Relaxed surfaces of BaSc2Se4 (Pmmn)

Miller indices refer to the conventional cell with roughly a = 15.6 Å, b = 7.8 Å, c = 6.8 Å. A slab's termination, or an adsorbate's site, needn't be the most stable one. Unless it was free, the lattice is the bulk crystal's, which may come from another functional.

A (021) slab (12 Ba, 24 Sc and 48 Se atoms), relaxed in r2SCAN with the first 28 atoms held:
84
Lattice="15.4115 0 0 0 15.6792 0 0 0 26.994" pbc="T T F"
Se 9.253 10.783 12.342
Se 13.864 10.783 12.342
Ba 3.853 14.597 12.309
Se 9.253 2.919 12.385
Se 13.864 2.919 12.385
Se 9.219 6.873 12.376
Se 13.899 6.873 12.376
Se 9.156 14.701 12.369
Se 13.961 14.701 12.369
Ba 11.559 0.816 13.404
Sc 0.088 0.972 13.494
Sc 7.618 0.972 13.494
Sc 0 4.898 13.497
Sc 7.706 4.898 13.497
Sc 7.793 8.823 13.5
Sc 15.324 8.823 13.5
Sc 0 12.737 13.497
Sc 7.706 12.737 13.497
Ba 3.853 8.979 13.59
Se 1.513 2.923 14.618
Se 6.193 2.923 14.618
Se 1.548 6.877 14.609
Se 6.158 6.877 14.609
Se 1.45 10.774 14.625
Se 6.255 10.774 14.625
Ba 11.559 10.877 14.685
Se 1.548 14.692 14.652
Se 6.158 14.692 14.652
Ba 11.559 14.886 8.324
Se 8.898 8.861 8.844
Se 14.219 8.861 8.844
Se 8.964 0.956 8.874
Se 14.153 0.956 8.874
Se 8.938 4.918 8.868
Se 14.18 4.918 8.868
Se 9.201 12.714 8.981
Se 13.916 12.714 8.981
Ba 11.559 10.461 9.732
Sc 7.853 2.966 10.181
Sc 15.264 2.966 10.181
Sc 7.807 6.901 10.179
Sc 15.311 6.901 10.179
Sc 7.748 10.744 10.211
Sc 15.37 10.744 10.211
Sc 7.847 14.66 10.177
Sc 15.27 14.66 10.177
Ba 11.559 4.886 10.619
Se 1.588 0.987 11.172
Se 6.118 0.987 11.172
Se 1.476 4.923 11.216
Se 6.23 4.923 11.216
Se 1.508 12.732 11.176
Se 6.198 12.732 11.176
Se 1.495 8.82 11.302
Se 6.21 8.82 11.302
Ba 3.853 3.14 12.186
Ba 11.559 6.655 14.808
Se 9.201 0.976 15.692
Se 13.916 0.976 15.692
Se 9.182 4.872 15.778
Se 13.936 4.872 15.778
Se 9.294 8.809 15.822
Se 13.824 8.809 15.822
Se 9.214 12.743 15.818
Se 13.903 12.743 15.818
Ba 3.853 4.909 16.375
Sc 0.101 2.895 16.815
Sc 7.605 2.895 16.815
Sc 0.147 6.83 16.813
Sc 7.558 6.83 16.813
Sc 0.141 10.815 16.817
Sc 7.564 10.815 16.817
Sc 0.042 14.731 16.783
Sc 7.664 14.731 16.783
Ba 3.853 15.014 17.262
Se 1.496 12.76 18.013
Se 6.21 12.76 18.013
Se 1.232 4.878 18.126
Se 6.474 4.878 18.126
Se 1.258 8.84 18.12
Se 6.448 8.84 18.12
Se 1.192 0.935 18.15
Se 6.514 0.935 18.15
Ba 3.853 10.589 18.67

A (221) slab (16 Ba, 32 Sc and 64 Se atoms), relaxed in r2SCAN:
112
Lattice="15.6792 0 0 -3.9117 16.8388 0 0 0 28.4761" pbc="T T F"
Ba 10.695 14.059 7.949
Se 0.957 16.331 7.933
Se 4.936 16.782 7.924
Se -3.015 16.579 7.976
Se 8.893 16.633 7.966
Se 6.79 10.659 8.914
Se -0.963 10.767 8.888
Ba 0.922 13.342 9.031
Se 2.976 10.82 9.13
Se 10.728 11.056 9.242
Sc 2.956 0.197 9.534
Sc 6.866 0.208 9.475
Sc 10.773 0.36 9.536
Sc 14.668 0.471 9.645
Sc 4.924 9.039 9.737
Sc 0.963 9.231 9.814
Sc 12.701 9.341 9.808
Sc 8.785 9.241 9.864
Se 2.893 7.234 9.951
Se -1.031 7.342 9.99
Se 10.797 7.476 9.973
Ba 0.858 4.851 10.133
Se 6.886 7.238 10.072
Ba 5.135 12.568 10.901
Se 4.896 1.509 10.963
Se 1.034 1.637 11.093
Se 8.794 1.611 11.141
Se 12.756 1.606 11.143
Se -0.986 14.982 11.133
Se 2.966 14.996 11.109
Se 10.762 15.106 11.071
Ba 6.719 4.154 11.188
Se 6.905 15.162 11.155
Se 4.872 9.591 12.325
Ba 10.682 12.147 12.305
Se 1.005 9.543 12.378
Se 8.757 9.62 12.439
Se 12.769 9.652 12.406
Sc -0.993 7.688 12.631
Sc 10.765 7.727 12.626
Sc -2.929 16.046 12.65
Sc 1.008 16.142 12.636
Sc 2.961 7.674 12.711
Sc 6.839 7.76 12.729
Sc 4.922 16.217 12.694
Sc 8.811 16.194 12.732
Ba 10.877 3.284 13.061
Se 0.958 5.854 13.098
Se 8.816 5.869 13.056
Se 12.745 5.936 13.109
Se 4.908 5.895 13.152
Se 4.92 13.812 14.109
Se 2.931 0.275 14.25
Ba 0.825 2.77 14.206
Se -2.931 13.831 14.226
Se 0.949 13.927 14.197
Se 8.819 13.883 14.22
Se 6.86 0.223 14.256
Se 14.73 0.178 14.279
Ba -0.825 11.335 14.27
Se 10.759 0.294 14.367
Se 10.771 8.21 15.325
Se 2.935 8.169 15.367
Se 6.863 8.236 15.42
Se -0.958 8.252 15.378
Ba 4.802 10.821 15.415
Sc 8.84 6.345 15.747
Sc 2.957 14.75 15.744
Sc 0.993 6.417 15.846
Sc 12.718 6.431 15.765
Sc 6.846 14.727 15.782
Sc 10.759 14.802 15.841
Sc -0.983 14.898 15.826
Sc 4.914 6.378 15.85
Se 6.923 4.485 16.037
Se 2.91 4.453 16.071
Se -1.005 4.562 16.098
Ba 4.997 1.958 16.171
Se 10.807 4.514 16.152
Ba 8.96 9.951 17.288
Se 2.923 12.499 17.333
Se 6.885 12.494 17.335
Se 4.862 15.782 17.321
Se -2.926 15.962 17.343
Se -1.034 12.468 17.383
Se 1.006 15.838 17.405
Se 8.802 15.948 17.367
Se 10.783 12.596 17.513
Ba 10.544 1.537 17.575
Ba -0.858 9.255 18.343
Se 8.794 6.868 18.404
Se 4.883 6.629 18.503
Se 1.031 6.764 18.487
Se 12.786 6.871 18.526
Sc 6.894 4.864 18.612
Sc 2.978 4.764 18.668
Sc -0.963 4.874 18.662
Sc 10.755 5.067 18.739
Sc 1.011 13.634 18.831
Sc 4.906 13.745 18.94
Sc -2.956 13.909 18.942
Sc 8.814 13.897 19.001
Se 4.951 3.049 19.234
Se 12.704 3.285 19.347
Ba 14.757 0.763 19.445
Se 0.963 3.338 19.588
Se 8.889 3.446 19.562
Ba 4.984 0.046 20.527
Se 2.874 14.311 20.51
Se -0.896 14.365 20.501
Se 10.811 14.613 20.543
Se 6.832 14.162 20.552

A (101) slab (8 Ba, 16 Sc and 32 Se atoms), relaxed in r2SCAN with the first 23 atoms held:
56
Lattice="7.8315 0 0 0 16.8417 0 0 0 28.4399" pbc="T T F"
Ba 5.874 4.485 12.04
Se 0.025 1.87 12.256
Se 3.891 1.87 12.256
Sc 1.958 16.759 12.632
Sc 5.874 0.083 12.691
Sc 0 8.421 12.662
Sc 3.916 8.421 12.662
Se 3.94 14.971 13.068
Se 7.807 14.971 13.068
Ba 1.958 12.357 13.284
Se 0.025 6.089 14.115
Se 3.891 6.089 14.115
Se 1.958 9.341 14.325
Se 5.874 9.289 14.288
Ba 1.958 3.45 14.386
Se 1.958 0.417 15.313
Se 5.874 0.479 15.326
Sc 5.874 6.974 15.728
Sc 1.958 7.129 15.81
Sc 0 15.472 15.769
Sc 3.916 15.472 15.769
Se 1.958 13.624 16.212
Se 5.874 13.686 16.225
Se 0.065 8.829 7.958
Se 3.851 8.829 7.958
Ba 1.958 6.168 8.13
Se 1.958 3.02 8.728
Se 5.874 3.152 9.105
Sc 5.874 9.378 9.469
Sc 1.958 9.585 9.605
Sc 0.031 1.49 9.67
Sc 3.884 1.49 9.67
Se 1.958 16.438 10.003
Se 5.874 16.457 9.977
Ba 5.874 13.434 10.934
Se 1.958 7.417 11.091
Se 5.874 7.421 11.082
Se 3.944 10.779 11.091
Se 7.803 10.779 11.091
Se 5.874 4.706 16.945
Ba 5.874 10.673 17.224
Se 1.958 4.689 17.296
Se 3.955 8.011 17.463
Se 7.792 8.011 17.463
Ba 5.874 1.736 18.345
Se 0.006 15.913 18.54
Se 3.91 15.913 18.54
Sc 1.958 13.97 18.727
Sc 3.922 5.687 18.811
Sc 7.826 5.687 18.811
Sc 5.874 14.1 18.764
Se 3.926 12.282 19.381
Se 7.821 12.282 19.381
Ba 1.958 9.619 19.552
Se 5.874 4.734 20.315
Se 1.958 6.493 20.391

A (100) slab (8 Ba, 16 Sc and 32 Se atoms), relaxed in r2SCAN:
56
Lattice="6.7917 0 0 0 15.6629 0 0 0 31.2115" pbc="T T F"
Ba 1.107 7.824 8.38
Ba 4.448 13.888 8.372
Se 5.648 3.965 10.225
Se 5.562 7.911 10.213
Se 2.211 9.88 10.235
Se 5.619 11.797 10.187
Se 2.166 13.771 10.236
Se 5.653 0.12 10.255
Se 2.242 2.004 10.27
Se 2.247 5.898 10.266
Sc 0.022 2.102 11.731
Sc 3.442 3.89 11.722
Sc 6.689 5.855 11.692
Sc 6.706 13.797 11.73
Sc 3.346 0.152 11.797
Sc 3.342 7.87 11.814
Sc 6.725 9.842 11.778
Sc 3.362 11.831 11.778
Se 4.463 5.937 13.236
Se 4.496 9.865 13.237
Se 4.465 13.76 13.235
Se 1.076 0.048 13.304
Se 4.554 2.009 13.301
Se 1.122 4.017 13.308
Se 1.062 7.905 13.287
Se 1.074 11.819 13.264
Ba 2.331 2.032 15.591
Ba 6.588 5.94 15.593
Ba 2.331 9.863 15.62
Ba 6.588 13.772 15.618
Se 1.062 0.073 17.924
Se 1.074 3.987 17.948
Se 1.076 7.88 17.908
Se 4.554 9.84 17.91
Se 1.122 11.849 17.903
Se 4.496 2.034 17.974
Se 4.465 5.928 17.976
Se 4.463 13.769 17.976
Sc 3.342 0.039 19.397
Sc 6.725 2.011 19.433
Sc 3.362 4 19.433
Sc 3.346 7.983 19.415
Sc 6.706 5.966 19.481
Sc 0.022 9.933 19.48
Sc 3.442 11.722 19.49
Sc 6.689 13.686 19.52
Se 2.242 9.836 20.941
Se 2.247 13.73 20.945
Se 5.562 0.079 20.999
Se 2.211 2.048 20.976
Se 5.619 3.966 21.025
Se 2.166 5.939 20.975
Se 5.653 7.952 20.957
Se 5.648 11.797 20.987
Ba 4.448 6.057 22.839
Ba 1.107 15.655 22.831

A (100) slab (4 Ba, 8 Sc and 16 Se atoms), relaxed in r2SCAN with the first 10 atoms held:
28
Lattice="6.7917 0 0 0 7.8315 0 0 0 31.2115" pbc="T T F"
Se 4.533 5.874 13.203
Se 4.547 1.958 13.266
Se 1.126 3.94 13.301
Se 1.126 7.807 13.301
Ba 2.378 1.958 15.606
Ba 6.605 5.874 15.606
Se 4.547 1.958 17.946
Se 1.126 3.94 17.911
Se 1.126 7.807 17.911
Se 4.533 5.874 18.008
Ba 4.495 5.874 8.368
Se 5.687 0.041 10.217
Se 5.687 3.875 10.217
Se 2.216 5.874 10.234
Se 2.252 1.958 10.263
Sc 6.75 5.874 11.721
Sc 3.391 0.057 11.763
Sc 0.06 1.958 11.766
Sc 3.391 3.859 11.763
Sc 6.766 1.958 19.297
Sc 3.394 3.965 19.477
Sc 3.394 7.782 19.477
Sc 0.047 5.874 19.581
Se 2.275 1.958 20.936
Se 5.661 0.017 20.987
Se 5.661 3.899 20.987
Se 2.275 5.874 21.002
Ba 0.07 1.958 22.92

A (321) slab (16 Ba, 32 Sc and 64 Se atoms), relaxed in r2SCAN with the first 37 atoms held:
112
Lattice="15.6792 0 0 1.9721 18.4685 0 0 0 28.3102" pbc="T T F"
Ba 6.7 4.098 11.918
Sc 2.945 17.459 12.502
Sc 6.87 17.534 12.548
Sc 14.709 17.534 12.548
Sc 10.795 17.609 12.593
Ba 5.068 12.501 13.178
Se 2.965 14.986 13.597
Se 10.78 15.01 13.562
Se 14.69 15.02 13.609
Se 6.862 15.076 13.638
Ba 10.877 2.935 13.68
Se 16.658 9.197 13.821
Sc 14.707 7.294 13.912
Se 8.807 9.245 13.861
Se 4.896 9.293 13.852
Se 12.76 9.269 13.888
Se 8.803 5.46 14.039
Sc 2.942 7.365 13.963
Sc 6.856 7.436 14.014
Sc 10.782 7.365 13.963
Se 0.988 5.437 14.074
Se 4.905 5.533 14.105
Se 12.756 5.485 14.065
Ba 10.686 11.795 14.246
Se 16.673 18.123 14.288
Se 4.891 18.212 14.329
Se 8.845 18.178 14.317
Se 12.755 18.189 14.365
Ba 0.816 2.229 14.749
Sc 12.74 15.59 15.333
Sc 4.911 15.739 15.424
Sc 8.826 15.665 15.378
Sc 16.665 15.665 15.378
Ba 14.863 10.631 16.008
Se 4.896 13.14 16.392
Se 12.76 13.117 16.428
Se 8.807 13.151 16.44
Se 8.815 0.747 7.922
Se 6.828 17.811 7.918
Se 0.928 0.939 7.981
Sc 6.747 0.317 9.409
Ba 6.934 14.908 9.37
Sc 2.999 0.373 9.458
Sc 10.421 0.802 9.832
Sc 15.021 0.759 9.916
Se 6.798 11.098 10.703
Se 16.668 16.805 10.721
Se 12.727 16.903 10.748
Se 4.844 16.619 10.839
Se 12.722 1.621 10.94
Se 2.998 11.137 10.912
Se 14.673 11.264 10.888
Se 8.929 16.657 10.874
Se 4.905 1.496 10.972
Ba 0.909 5.029 10.983
Se 10.744 11.23 10.99
Se 2.902 7.468 11.099
Se 14.696 7.546 11.093
Se 6.866 7.395 11.214
Se 10.788 7.571 11.18
Sc 4.956 9.251 11.233
Ba 12.576 13.773 11.195
Sc 8.801 9.329 11.308
Sc 12.672 9.387 11.314
Sc 16.651 9.405 11.297
Ba 16.795 13.608 11.449
Se 1.161 1.573 11.527
Se 8.702 1.613 11.535
Ba 4.96 1.038 16.553
Se 2.93 7.403 16.629
Se 10.735 7.428 16.634
Se 14.71 7.469 16.601
Se 16.677 13.196 16.559
Se 2.926 3.603 16.716
Se 6.891 3.589 16.7
Se 6.877 7.421 16.699
Se 10.802 3.602 16.814
Se 14.652 3.707 16.767
Sc 8.823 5.449 16.78
Sc 4.902 5.505 16.876
Sc 12.749 5.617 16.874
Sc 0.95 5.602 16.954
Se 10.793 16.376 17.031
Se 2.922 16.541 17.03
Ba 4.828 9.958 17.128
Se 6.875 16.326 17.105
Se 14.687 16.492 17.066
Ba 10.549 0.435 17.783
Sc 2.97 14.224 18.244
Sc 10.742 14.064 18.253
Sc 14.711 14.171 18.309
Sc 6.902 13.442 18.381
Ba 8.897 8.665 18.995
Se 6.891 10.962 19.129
Sc 2.907 3.459 19.344
Sc 6.867 3.489 19.322
Sc 14.723 3.544 19.355
Se 8.776 5.497 19.443
Sc 10.821 3.7 19.472
Se 4.891 5.303 19.486
Se 1.019 5.37 19.506
Se 12.784 5.468 19.514
Ba 16.729 17.763 19.479
Se 4.927 1.646 19.678
Se 12.718 1.784 19.745
Se 0.967 1.768 19.862
Se 12.734 13.98 19.87
Se 8.823 14.382 19.941
Se 4.921 14.455 19.892
Se 16.699 14.591 19.927
Se 8.889 1.965 20.002
Ba 6.938 16.831 20.274

A (121) slab (16 Ba, 32 Sc and 64 Se atoms), relaxed in r2SCAN with the first 51 atoms held:
112
Lattice="15.6792 0 0 5.8838 15.7804 0 0 0 30.1813" pbc="T T F"
Ba 10.877 3.653 12.342
Sc 6.856 15.33 12.658
Sc 10.782 15.416 12.674
Sc 18.621 15.416 12.674
Sc 14.707 15.502 12.69
Ba 4.802 11.398 13.006
Se 10.774 8.82 13.541
Se 14.692 8.921 13.535
Ba 16.495 3.378 13.593
Se 6.877 8.912 13.577
Se 18.602 8.88 13.561
Se 14.701 0.809 14.087
Se 2.919 0.908 14.093
Se 6.873 0.872 14.094
Se 10.783 0.899 14.135
Sc 8.823 7.076 14.309
Sc 4.898 7.161 14.33
Sc 12.737 7.161 14.33
Sc 16.652 7.246 14.352
Se 14.692 13.423 14.526
Se 6.877 13.414 14.568
Se 10.774 13.513 14.574
Se 18.602 13.45 14.567
Se 2.919 5.41 15.084
Se 6.873 5.442 15.1
Se 10.783 5.401 15.126
Se 14.701 5.502 15.12
Ba 8.979 10.944 15.068
Ba 4.994 2.924 15.655
Sc 16.652 14.6 15.971
Sc 12.737 14.687 15.987
Sc 20.577 14.687 15.987
Sc 8.823 14.773 16.003
Ba 14.597 10.668 16.319
Se 8.808 8.192 16.848
Ba 10.612 2.649 16.906
Se 4.89 8.091 16.854
Se 12.718 8.15 16.874
Se 16.672 8.182 16.89
Se 0.989 0.143 17.407
Se 8.817 0.08 17.4
Se 4.899 0.169 17.448
Se 12.714 0.179 17.406
Sc 2.939 6.347 17.621
Sc 6.854 6.432 17.643
Sc 14.693 6.432 17.643
Sc 10.768 6.517 17.665
Se 8.808 12.694 17.839
Se 12.718 12.721 17.88
Se 16.672 12.685 17.881
Se 4.89 12.783 17.887
Se 14.709 15.207 7.935
Se 10.734 14.742 8.04
Se 6.779 14.819 8.039
Se 18.688 15.023 7.968
Ba 4.727 12.463 8.42
Sc 10.795 0.083 9.406
Sc 12.716 15.767 9.391
Sc 14.712 0.225 9.489
Sc 8.77 15.691 9.487
Ba 10.673 11.996 9.617
Se 8.852 9.308 9.921
Se 16.596 9.324 9.993
Se 12.765 9.514 10.168
Se 4.871 9.654 10.215
Se 4.849 1.448 10.682
Se 1.035 1.472 10.809
Se 8.808 1.624 10.803
Se 12.734 1.568 10.775
Sc 14.731 7.864 11.115
Sc 10.815 8.01 11.102
Sc 18.543 8.032 11.132
Sc 6.853 8.121 11.096
Se 20.543 14.056 11.285
Se 8.832 13.95 11.439
Se 12.751 14.028 11.376
Se 16.664 14.15 11.37
Ba 14.891 11.578 11.567
Se 8.788 6.155 11.748
Se 12.728 6.186 11.72
Se 4.909 6.309 11.676
Se 16.682 6.184 11.833
Ba 6.644 3.664 11.93
Se 12.72 4.634 18.3
Se 16.665 4.607 18.265
Se 8.77 4.719 18.288
Se 4.912 4.608 18.364
Ba 18.739 10.153 18.405
Sc 10.802 14.046 19.199
Sc 6.837 14.135 19.239
Sc 14.671 14.091 19.245
Ba 14.753 2.121 19.299
Sc 18.641 14.211 19.279
Ba 8.868 9.759 19.573
Se 14.682 7.349 20.136
Se 2.948 7.403 20.105
Se 6.871 7.4 20.219
Se 10.761 7.376 20.204
Ba 4.493 1.814 20.505
Sc 16.615 5.563 20.705
Se 12.712 15.137 20.725
Sc 8.816 5.492 20.753
Sc 12.82 5.53 20.765
Sc 4.851 5.616 20.788
Se 8.885 14.657 20.832
Se 16.605 14.817 20.836
Se 20.591 15.007 20.762
Se 6.827 3.941 21.645
Se 10.761 4.115 21.774
Se 14.716 4.103 21.767
Ba 9.006 1.519 21.875
Se 2.962 4.251 21.862

A (311) slab (12 Ba, 24 Sc and 48 Se atoms), relaxed in r2SCAN with the first 30 atoms held:
84
Lattice="10.3662 0 0 2.9829 21.782 0 0 0 26.6641" pbc="T T F"
Se 5.222 7.357 11.503
Se 10.399 11.656 11.53
Se 0.773 0.469 11.876
Sc 11.124 9.065 11.984
Sc 12.616 19.956 11.984
Se 11.11 17.66 12.092
Se 1.483 6.474 12.438
Se 6.66 10.772 12.464
Se 10.383 21.318 12.761
Sc 7.424 8.224 12.95
Sc 8.908 19.108 12.957
Se 7.432 16.818 13.074
Ba 8.821 2.35 13.255
Se 8.143 5.567 13.296
Se 2.983 9.792 13.308
Ba 3.093 1.906 13.699
Se 6.676 20.461 13.668
Sc 3.716 7.252 13.799
Sc 5.208 18.143 13.799
Ba 4.34 12.598 13.899
Se 3.739 15.824 13.93
Se 4.45 4.712 14.29
Se 9.656 8.937 14.303
Ba 8.978 12.154 14.343
Se 2.983 19.468 14.525
Sc 10.374 6.28 14.648
Sc 11.874 17.178 14.641
Se 10.399 14.967 14.838
Se 0.773 3.731 15.134
Se 5.949 8.03 15.161
Se 4.82 4.31 8.259
Se 5.626 15.515 8.336
Se 2.232 0.015 8.436
Se 6.071 10.539 8.76
Se 11.147 14.293 8.757
Sc 3.31 2.356 8.943
Sc 5.791 13.189 9.131
Se 11.94 20.529 9.394
Sc 10.356 1.023 9.498
Se 1.098 3.505 9.459
Ba 2.7 6.234 9.462
Se 2.239 9.473 9.603
Sc 11.971 12.136 9.619
Ba 8.497 16.306 9.817
Ba 7.322 5.309 9.922
Se 8.067 2.255 10.066
Ba 3.076 16.023 10.24
Se 8.218 19.556 10.3
Sc 9.81 21.717 10.319
Sc 8.102 10.892 10.373
Se 8.893 8.321 10.635
Se 7.695 13.449 10.7
Se 3.8 12.747 10.805
Sc 4.518 9.956 10.901
Sc 5.996 20.891 10.85
Se 4.566 1.37 10.98
Se 4.521 18.677 11.248
Sc 8.147 16.313 15.645
Se 9.628 18.608 15.577
Sc 6.66 5.379 15.675
Se 6.64 13.973 15.709
Se 7.255 2.683 15.905
Se 2.202 7.08 16.144
Sc 4.28 15.493 16.418
Sc 3.134 4.579 16.471
Se 5.909 17.557 16.493
Se 3.366 1.929 16.886
Se 3.081 13.149 16.866
Ba 7.117 20.473 16.86
Ba 3.67 9.916 16.977
Sc 9.484 3.326 17.101
Se 8.924 5.944 17.052
Sc 11.117 14.466 17.224
Ba 8.364 9.046 17.328
Se 12.541 16.74 17.318
Ba 11.756 20.522 17.311
Se 9.952 11.906 17.398
Sc 5.63 2.347 17.895
Sc 7.736 13.103 17.914
Se 5.218 5.013 17.985
Se 10.197 1.374 18.327
Se 8.871 15.418 18.273
Se 6.248 11.063 18.422
Se 6.225 0.068 18.742
